Relaxed crystal structures

Ca2Cu4Si3P (P4mm), relaxed in r2SCAN:
{"group": "P4mm", "cell": {"a": 3.996, "c": 9.909}, "sites": [["Ca", "1a", 0, 0, 0], ["Ca", "1b", 0.5, 0.5, 0.4972], ["Cu", "2c", 0.5, 0, 0.2457], ["Cu", "2c", 0.5, 0, 0.7492], ["Si", "1a", 0, 0, 0.3782], ["Si", "1a", 0, 0, 0.6166], ["Si", "1b", 0.5, 0.5, 0.8775], ["P", "1b", 0.5, 0.5, 0.1102]]}

CaCu2Sn (R-3m), relaxed in r2SCAN:
{"group": "R-3m", "cell": {"a": 4.426, "c": 14.674}, "sites": [["Ca", "3a", 0, 0, 0], ["Sn", "3b", 0, 0, 0.5], ["Cu", "6c", 0, 0, 0.197]]}

Ca2Cu3GaSb (P63/mmc), relaxed in r2SCAN:
{"group": "P6_3/mmc", "cell": {"a": 4.29, "c": 18.444}, "sites": [["Ga", "2a", 0, 0, 0], ["Ca", "4f", "1/3", "2/3", 0.1351], ["Cu", "4f", "1/3", "2/3", 0.9823], ["Cu", "2b", 0, 0, 0.25], ["Sb", "2d", "1/3", "2/3", 0.75]]}

CaCu2In (R-3m), relaxed in r2SCAN:
{"group": "R-3m", "cell": {"a": 4.441, "c": 14.749}, "sites": [["Ca", "3a", 0, 0, 0], ["In", "3b", 0, 0, 0.5], ["Cu", "6c", 0, 0, 0.1945]]}

CaCu2Ga (P63/mmc), relaxed in r2SCAN:
{"group": "P6_3/mmc", "cell": {"a": 4.187, "c": 9.917}, "sites": [["Ga", "2a", 0, 0, 0], ["Ca", "2c", "1/3", "2/3", 0.25], ["Cu", "4f", "1/3", "2/3", 0.9602]]}

CaCu2Ge (P63/mmc), relaxed in r2SCAN:
{"group": "P6_3/mmc", "cell": {"a": 4.151, "c": 9.856}, "sites": [["Ge", "2a", 0, 0, 0], ["Ca", "2c", "1/3", "2/3", 0.25], ["Cu", "4f", "1/3", "2/3", 0.9531]]}

CaRuCuGa (R3m), relaxed in r2SCAN:
{"group": "R3m", "cell": {"a": 4.25, "c": 15.049}, "sites": [["Ca", "3a", 0, 0, 0], ["Ga", "3a", 0, 0, 0.4964], ["Cu", "3a", 0, 0, 0.1924], ["Ru", "3a", 0, 0, 0.8087]]}

CaCu2Ga (R-3m), relaxed in PBEsol:
{"group": "R-3m", "cell": {"a": 4.177, "c": 14.691}, "sites": [["Ca", "3a", 0, 0, 0], ["Ga", "3b", 0, 0, 0.5], ["Cu", "6c", 0, 0, 0.1931]]}

CaCu2Ga (Pmma), relaxed in r2SCAN:
{"group": "Pmma", "cell": {"a": 5.127, "b": 3.998, "c": 6.843}, "sites": [["Cu", "2a", 0, 0, 0], ["Cu", "2f", 0.25, 0.5, 0.1146], ["Ga", "2e", 0.25, 0, 0.3283], ["Ca", "2f", 0.25, 0.5, 0.6825]]}

CaCu2Ga (Pnma), relaxed in r2SCAN:
{"group": "Pnma", "cell": {"a": 7.275, "b": 6.562, "c": 5.881}, "sites": [["Ca", "4c", 0.0223, 0.25, 0.1477], ["Cu", "8d", 0.163, 0.0618, 0.5761], ["Ga", "4c", 0.3615, 0.25, 0.8435]]}
